Relaxed structures from a DFT study of interstitial Ti at the Lomer edge dislocation in Si (Fd-3m)

They can include metastable forms and reference structures, such as a clean host or a free molecule. Learned potentials proposed many of the starting structures, and made any amorphous part.

The host after the guest has left (Si560), relaxed in r2SCAN:
560
Lattice="19.118 -19.3038 -1.9265 19.1181 19.3038 1.9234 0 0 15.3992" pbc="T T T"
Si 21.303 -15.771 0.028
Si 15.911 -11.651 0.001
Si 19.659 -11.687 0.004
Si 23.486 -11.706 0.001
Si 12.15 -11.556 -0.003
Si 25.462 -10.358 -0.002
Si 10.212 -10.293 -0.002
Si 14.061 -10.274 -0.002
Si 17.798 -10.288 0
Si 21.577 -10.305 -0.001
Si 8.263 -6.466 -0.002
Si 12.106 -6.458 -0.002
Si 15.821 -6.291 -0.002
Si 19.53 -6.175 -0.003
Si 23.397 -6.154 -0.003
Si 27.335 -6.055 -0.004
Si 31.232 -6.093 -0.003
Si 10.181 -5.228 -0.002
Si 6.476 -5.016 -0.002
Si 13.889 -5.009 -0.002
Si 17.575 -4.8 -0.003
Si 21.396 -4.793 -0.003
Si 33.273 -4.806 -0.004
Si 25.288 -4.737 -0.004
Si 29.286 -4.608 -0.004
Si 8.973 -1.232 -0.003
Si 11.361 -1.228 -0.002
Si 34.505 -0.983 -0.004
Si 32.015 -0.881 -0.004
Si 14.978 -0.756 -0.003
Si 5.336 -0.741 -0.001
Si 18.863 -0.701 -0.003
Si 22.753 -0.663 -0.004
Si 1.34 -0.612 -0.001
Si 26.72 -0.555 -0.004
Si 19.312 -17.092 0.06
Si 17.54 -15.646 0.094
Si 18.844 -18.563 1.89
Si 23.432 -13.095 1.937
Si 15.84 -12.953 1.933
Si 10.199 -9.009 1.922
Si 14.051 -8.991 1.923
Si 17.788 -8.956 1.925
Si 29.299 -8.955 1.925
Si 21.562 -8.924 1.926
Si 25.45 -8.93 1.925
Si 8.264 -7.745 1.922
Si 12.124 -7.734 1.922
Si 15.893 -7.602 1.924
Si 19.632 -7.538 1.924
Si 23.479 -7.549 1.924
Si 27.373 -7.494 1.926
Si 10.169 -3.981 1.921
Si 6.548 -3.707 1.92
Si 13.79 -3.705 1.921
Si 17.385 -3.445 1.921
Si 21.217 -3.423 1.921
Si 25.16 -3.342 1.922
Si 29.255 -3.175 1.946
Si 8.477 -2.467 1.922
Si 11.861 -2.467 1.92
Si 4.937 -2.088 1.919
Si 15.395 -2.089 1.922
Si 35.281 -2.109 1.943
Si 19.2 -2.044 1.922
Si 23.063 -2.016 1.922
Si 27.056 -1.909 1.927
Si 7.94 1.898 1.921
Si 12.456 1.897 1.923
Si 3.952 2.042 1.924
Si 16.467 2.023 1.922
Si 20.339 2.056 1.921
Si 24.152 2.096 1.918
Si 27.712 2.444 1.89
Si 31.113 2.419 1.903
Si 10.2 3.106 1.921
Si 14.357 3.338 1.923
Si 6.056 3.352 1.922
Si 18.314 3.433 1.922
Si 22.156 3.457 1.921
Si 25.775 3.696 1.906
Si 33.043 3.666 1.87
Si 29.414 3.949 1.901
Si 8.259 7.476 1.924
Si 12.134 7.468 1.923
Si 16.047 7.559 1.923
Si 19.893 7.558 1.922
Si 23.629 7.622 1.92
Si 27.402 7.742 1.918
Si 10.193 8.907 1.923
Si 14.06 8.914 1.923
Si 17.963 8.946 1.922
Si 21.733 8.985 1.921
Si 25.473 9.007 1.92
Si 23.662 13.008 1.922
Si 16.075 13.108 1.923
Si 19.945 13.12 1.922
Si 18.059 14.491 1.922
Si 21.896 14.498 1.922
Si 17.659 -14.35 2.003
Si 21.442 -14.432 1.955
Si 19.601 -13.014 1.956
Si 33.321 -3.515 2.013
Si 31.465 -2.031 1.977
Si 34.809 2.201 1.96
Si 19.196 -17.237 3.838
Si 17.41 -15.805 3.848
Si 21.22 -15.848 3.845
Si 12.151 -11.571 3.834
Si 10.215 -10.303 3.839
Si 8.264 -6.469 3.848
Si 12.104 -6.457 3.845
Si 15.819 -6.288 3.846
Si 19.53 -6.171 3.847
Si 23.401 -6.147 3.846
Si 10.18 -5.228 3.846
Si 6.476 -5.016 3.844
Si 13.887 -5.007 3.846
Si 17.575 -4.798 3.847
Si 21.397 -4.79 3.847
Si 25.292 -4.733 3.849
Si 8.991 -1.238 3.847
Si 11.374 -1.235 3.847
Si 5.392 -0.76 3.844
Si 14.978 -0.757 3.847
Si 1.516 -0.696 3.839
Si 18.859 -0.701 3.846
Si 22.741 -0.661 3.846
Si 35.873 -0.689 3.805
Si 31.974 -0.568 3.817
Si 26.691 -0.545 3.847
Si 7.532 0.549 3.845
Si 12.842 0.547 3.847
Si 3.591 0.68 3.842
Si 16.793 0.671 3.847
Si 20.675 0.713 3.846
Si 24.557 0.765 3.847
Si 34.134 0.799 3.81
Si 28.159 1.24 3.842
Si 30.541 1.235 3.845
Si 10.2 4.565 3.848
Si 14.23 4.734 3.848
Si 18.132 4.803 3.846
Si 21.955 4.813 3.844
Si 25.649 5.007 3.832
Si 33.075 4.988 3.812
Si 29.361 5.211 3.826
Si 8.24 6.03 3.849
Si 12.164 6.022 3.848
Si 16.125 6.158 3.848
Si 19.998 6.19 3.846
Si 23.714 6.3 3.839
Si 31.283 6.445 3.828
Si 27.435 6.453 3.835
Si 17.954 10.337 3.847
Si 21.72 10.327 3.844
Si 25.459 10.296 3.844
Si 19.866 11.746 3.844
Si 23.61 11.687 3.844
Si 18.155 15.927 3.796
Si 22.038 15.883 3.828
Si 20.203 17.293 3.826
Si 19.663 -11.674 3.874
Si 23.487 -11.704 3.859
Si 15.895 -11.646 3.856
Si 25.464 -10.357 3.854
Si 14.049 -10.27 3.851
Si 17.79 -10.29 3.851
Si 21.581 -10.297 3.861
Si 27.336 -6.055 3.858
Si 31.223 -6.111 3.878
Si 33.272 -4.86 3.916
Si 29.287 -4.615 3.869
Si 6.179 4.748 3.85
Si 14.05 10.344 3.85
Si 16.026 11.71 3.851
Si 12.111 11.779 3.855
Si 18.056 14.533 5.744
Si 18.841 -18.579 5.772
Si 17.596 -14.457 5.771
Si 21.399 -14.481 5.771
Si 19.549 -13.075 5.771
Si 23.403 -13.123 5.77
Si 15.837 -12.97 5.772
Si 10.205 -9.024 5.771
Si 14.041 -8.983 5.772
Si 17.782 -8.952 5.772
Si 29.299 -8.96 5.784
Si 21.572 -8.904 5.772
Si 25.456 -8.923 5.776
Si 8.269 -7.753 5.771
Si 12.116 -7.729 5.771
Si 15.888 -7.599 5.772
Si 19.63 -7.535 5.772
Si 23.488 -7.537 5.773
Si 27.378 -7.492 5.78
Si 10.186 -3.985 5.772
Si 6.573 -3.716 5.771
Si 13.799 -3.708 5.772
Si 17.39 -3.444 5.771
Si 21.223 -3.421 5.771
Si 33.452 -3.371 5.77
Si 25.174 -3.333 5.771
Si 29.319 -3.119 5.77
Si 8.496 -2.471 5.772
Si 11.874 -2.468 5.772
Si 4.973 -2.094 5.771
Si 15.4 -2.088 5.772
Si 19.204 -2.042 5.772
Si 23.068 -2.012 5.772
Si 35.556 -2.024 5.758
Si 27.074 -1.894 5.772
Si 31.583 -1.899 5.764
Si 7.933 1.896 5.771
Si 12.452 1.895 5.772
Si 3.932 2.028 5.771
Si 16.462 2.023 5.772
Si 20.327 2.056 5.771
Si 24.128 2.1 5.771
Si 34.544 2.115 5.76
Si 27.649 2.476 5.766
Si 31.032 2.472 5.77
Si 10.195 3.104 5.772
Si 6.04 3.345 5.771
Si 14.353 3.337 5.772
Si 18.307 3.434 5.772
Si 22.139 3.46 5.771
Si 25.726 3.722 5.769
Si 32.946 3.731 5.766
Si 29.341 3.987 5.768
Si 8.259 7.475 5.776
Si 12.134 7.467 5.774
Si 16.048 7.558 5.773
Si 19.894 7.557 5.77
Si 23.63 7.619 5.765
Si 27.402 7.735 5.762
Si 10.194 8.906 5.777
Si 14.061 8.913 5.775
Si 17.965 8.946 5.772
Si 21.736 8.984 5.767
Si 25.475 9.004 5.766
Si 23.658 13.013 5.762
Si 16.096 13.103 5.783
Si 19.936 13.139 5.753
Si 21.895 14.511 5.757
Si 19.196 -17.237 7.705
Si 17.41 -15.805 7.695
Si 21.22 -15.849 7.697
Si 19.661 -11.674 7.669
Si 23.484 -11.707 7.683
Si 12.148 -11.569 7.711
Si 15.893 -11.646 7.689
Si 25.46 -10.363 7.689
Si 10.212 -10.3 7.706
Si 14.047 -10.269 7.693
Si 17.788 -10.289 7.693
Si 21.579 -10.298 7.681
Si 8.272 -6.472 7.695
Si 12.109 -6.458 7.698
Si 15.823 -6.289 7.697
Si 19.534 -6.17 7.696
Si 23.408 -6.143 7.697
Si 31.269 -6.059 7.696
Si 27.357 -6.035 7.696
Si 10.187 -5.229 7.698
Si 6.487 -5.021 7.696
Si 13.892 -5.008 7.697
Si 17.578 -4.798 7.696
Si 21.402 -4.789 7.696
Si 33.333 -4.76 7.696
Si 25.302 -4.727 7.697
Si 29.321 -4.578 7.696
Si 8.995 -1.238 7.697
Si 11.378 -1.237 7.698
Si 5.399 -0.761 7.697
Si 14.979 -0.757 7.697
Si 1.527 -0.7 7.698
Si 18.858 -0.701 7.697
Si 22.738 -0.66 7.697
Si 35.899 -0.67 7.695
Si 31.981 -0.55 7.696
Si 26.686 -0.542 7.696
Si 7.535 0.548 7.697
Si 12.843 0.547 7.697
Si 3.594 0.675 7.697
Si 16.792 0.671 7.697
Si 20.672 0.714 7.697
Si 24.55 0.768 7.697
Si 34.112 0.78 7.696
Si 28.145 1.247 7.696
Si 30.528 1.242 7.697
Si 10.195 4.563 7.697
Si 6.167 4.74 7.696
Si 14.228 4.732 7.698
Si 18.129 4.803 7.697
Si 21.948 4.816 7.697
Si 25.627 5.025 7.697
Si 33.037 5.032 7.696
Si 29.334 5.234 7.697
Si 8.231 6.024 7.696
Si 12.161 6.02 7.698
Si 16.123 6.156 7.698
Si 19.994 6.191 7.696
Si 23.697 6.315 7.698
Si 27.412 6.471 7.698
Si 31.251 6.476 7.696
Si 14.058 10.345 7.702
Si 17.965 10.332 7.7
Si 21.721 10.331 7.689
Si 25.46 10.293 7.692
Si 16.042 11.706 7.705
Si 23.612 11.69 7.689
Si 12.111 11.769 7.72
Si 19.867 11.756 7.685
Si 18.276 15.869 7.691
Si 22.099 15.854 7.693
Si 20.29 17.263 7.691
Si 17.658 -14.35 9.541
Si 21.441 -14.433 9.588
Si 23.431 -13.097 9.606
Si 15.839 -12.953 9.612
Si 19.601 -13.015 9.586
Si 10.198 -9.008 9.625
Si 14.051 -8.99 9.622
Si 17.787 -8.955 9.618
Si 29.297 -8.961 9.607
Si 21.562 -8.924 9.615
Si 25.45 -8.931 9.613
Si 8.263 -7.742 9.625
Si 12.124 -7.733 9.624
Si 15.893 -7.601 9.621
Si 19.633 -7.538 9.618
Si 23.48 -7.549 9.616
Si 27.374 -7.496 9.61
Si 10.185 -3.984 9.623
Si 6.574 -3.717 9.622
Si 13.799 -3.708 9.623
Si 17.39 -3.444 9.622
Si 21.222 -3.422 9.621
Si 33.452 -3.372 9.622
Si 25.174 -3.333 9.621
Si 29.319 -3.119 9.622
Si 8.495 -2.47 9.622
Si 11.874 -2.469 9.624
Si 4.974 -2.095 9.624
Si 15.4 -2.089 9.622
Si 19.204 -2.043 9.622
Si 23.068 -2.013 9.621
Si 35.556 -2.024 9.632
Si 27.074 -1.894 9.62
Si 31.583 -1.9 9.628
Si 7.933 1.895 9.623
Si 12.452 1.895 9.623
Si 3.932 2.028 9.624
Si 16.462 2.022 9.623
Si 20.327 2.056 9.622
Si 24.128 2.1 9.623
Si 34.544 2.115 9.631
Si 27.649 2.476 9.626
Si 31.032 2.472 9.623
Si 10.195 3.104 9.623
Si 6.041 3.346 9.622
Si 14.353 3.337 9.623
Si 18.307 3.434 9.623
Si 22.139 3.46 9.622
Si 25.726 3.722 9.624
Si 32.946 3.731 9.625
Si 29.341 3.987 9.626
Si 8.253 7.466 9.621
Si 12.135 7.464 9.622
Si 16.051 7.556 9.623
Si 19.899 7.556 9.623
Si 23.625 7.628 9.627
Si 27.398 7.74 9.63
Si 10.186 8.891 9.622
Si 14.065 8.91 9.623
Si 17.972 8.941 9.623
Si 21.73 8.997 9.624
Si 25.471 9.013 9.626
Si 23.674 13 9.62
Si 16.11 13.121 9.622
Si 19.968 13.112 9.621
Si 18.101 14.497 9.621
Si 21.918 14.495 9.621
Si 18.845 -18.563 9.653
Si 17.54 -15.647 11.449
Si 19.312 -17.093 11.483
Si 21.302 -15.772 11.515
Si 15.911 -11.651 11.544
Si 19.659 -11.686 11.538
Si 23.486 -11.706 11.539
Si 12.15 -11.555 11.548
Si 25.463 -10.358 11.541
Si 10.212 -10.292 11.548
Si 14.061 -10.274 11.547
Si 17.798 -10.288 11.543
Si 21.577 -10.305 11.542
Si 12.107 -6.458 11.548
Si 15.821 -6.29 11.547
Si 19.531 -6.175 11.545
Si 23.398 -6.153 11.542
Si 27.334 -6.058 11.533
Si 31.222 -6.112 11.514
Si 10.182 -5.228 11.549
Si 13.889 -5.008 11.549
Si 33.271 -4.86 11.476
Si 17.576 -4.8 11.546
Si 21.397 -4.793 11.545
Si 25.289 -4.737 11.54
Si 29.285 -4.616 11.522
Si 8.991 -1.237 11.547
Si 11.374 -1.235 11.548
Si 14.978 -0.757 11.547
Si 18.859 -0.701 11.547
Si 22.741 -0.661 11.546
Si 26.69 -0.545 11.545
Si 7.532 0.549 11.55
Si 12.842 0.546 11.548
Si 16.793 0.67 11.547
Si 20.675 0.713 11.546
Si 24.556 0.765 11.545
Si 28.159 1.239 11.55
Si 30.541 1.234 11.548
Si 10.2 4.563 11.548
Si 6.177 4.746 11.545
Si 14.231 4.732 11.548
Si 18.133 4.803 11.548
Si 21.956 4.814 11.549
Si 8.238 6.026 11.547
Si 12.165 6.02 11.548
Si 16.126 6.156 11.548
Si 19.999 6.19 11.549
Si 14.057 10.346 11.543
Si 17.963 10.333 11.545
Si 16.041 11.707 11.539
Si 12.11 11.769 11.525
Si 22.1 15.853 11.549
Si 8.262 -6.464 11.551
Si 6.475 -5.013 11.552
Si 5.392 -0.761 11.551
Si 1.517 -0.696 11.557
Si 35.873 -0.688 11.585
Si 31.974 -0.568 11.576
Si 3.591 0.68 11.553
Si 34.135 0.799 11.581
Si 25.647 5.01 11.56
Si 33.074 4.989 11.579
Si 29.359 5.213 11.566
Si 23.712 6.305 11.552
Si 31.282 6.447 11.563
Si 27.433 6.456 11.557
Si 21.717 10.336 11.555
Si 25.456 10.302 11.552
Si 23.608 11.695 11.554
Si 19.864 11.759 11.559
Si 18.276 15.869 11.552
Si 20.29 17.263 11.551
Si 33.321 -3.515 13.379
Si 29.255 -3.176 13.445
Si 35.281 -2.108 13.448
Si 31.465 -2.032 13.415
Si 34.808 2.201 13.431
Si 18.827 -18.231 13.472
Si 17.651 -14.408 13.471
Si 21.438 -14.439 13.47
Si 23.429 -13.098 13.47
Si 15.863 -12.959 13.472
Si 19.584 -13.038 13.47
Si 10.201 -9.009 13.473
Si 14.053 -8.991 13.472
Si 17.789 -8.958 13.472
Si 29.299 -8.955 13.468
Si 21.563 -8.924 13.47
Si 25.45 -8.93 13.469
Si 8.265 -7.745 13.473
Si 12.125 -7.733 13.473
Si 15.895 -7.602 13.472
Si 19.633 -7.539 13.471
Si 23.48 -7.55 13.469
Si 27.373 -7.494 13.467
Si 10.171 -3.981 13.474
Si 6.548 -3.705 13.477
Si 13.79 -3.706 13.474
Si 17.385 -3.446 13.471
Si 21.217 -3.425 13.47
Si 25.159 -3.344 13.468
Si 8.478 -2.467 13.472
Si 11.862 -2.467 13.476
Si 4.936 -2.086 13.477
Si 15.395 -2.09 13.472
Si 19.2 -2.045 13.471
Si 23.063 -2.018 13.469
Si 27.055 -1.911 13.463
Si 7.94 1.897 13.474
Si 12.456 1.896 13.473
Si 3.952 2.041 13.471
Si 16.468 2.023 13.472
Si 20.34 2.056 13.472
Si 24.152 2.096 13.474
Si 27.712 2.445 13.501
Si 31.112 2.42 13.488
Si 10.2 3.105 13.474
Si 14.357 3.338 13.473
Si 6.056 3.351 13.473
Si 18.315 3.433 13.473
Si 22.156 3.457 13.473
Si 25.774 3.697 13.485
Si 33.043 3.666 13.521
Si 29.414 3.95 13.491
Si 8.26 7.476 13.469
Si 12.135 7.468 13.47
Si 16.048 7.558 13.472
Si 19.894 7.558 13.473
Si 23.628 7.624 13.473
Si 27.402 7.743 13.475
Si 10.194 8.907 13.468
Si 14.062 8.914 13.47
Si 17.965 8.946 13.473
Si 21.733 8.987 13.473
Si 25.473 9.009 13.473
Si 23.656 13.016 13.481
Si 16.096 13.103 13.461
Si 19.935 13.141 13.491
Si 18.055 14.534 13.5
Si 21.893 14.513 13.487
Si 12.84 0.546 15.397
Si 7.508 0.554 15.397
Si 3.518 0.705 15.398
Si 16.794 0.67 15.397
Si 20.683 0.711 15.396
Si 24.576 0.759 15.395
Si 30.721 1.113 15.395
Si 35.502 1.085 15.395
Si 28.272 1.166 15.394
Si 10.202 4.567 15.397
Si 14.231 4.734 15.397
Si 6.181 4.75 15.397
Si 18.132 4.803 15.397
Si 21.956 4.813 15.397
Si 25.644 5.016 15.396
Si 33.069 5.034 15.395
Si 29.36 5.225 15.396
Si 8.241 6.033 15.396
Si 12.165 6.024 15.397
Si 16.125 6.158 15.397
Si 19.998 6.19 15.397
Si 23.709 6.305 15.396
Si 27.431 6.459 15.396
Si 31.271 6.472 15.395
Si 14.05 10.344 15.395
Si 17.954 10.337 15.397
Si 21.72 10.327 15.397
Si 25.459 10.298 15.397
Si 16.026 11.711 15.394
Si 19.866 11.747 15.399
Si 23.61 11.688 15.398
Si 12.111 11.779 15.39
Si 18.155 15.928 15.448
Si 22.038 15.885 15.415
Si 20.202 17.293 15.417
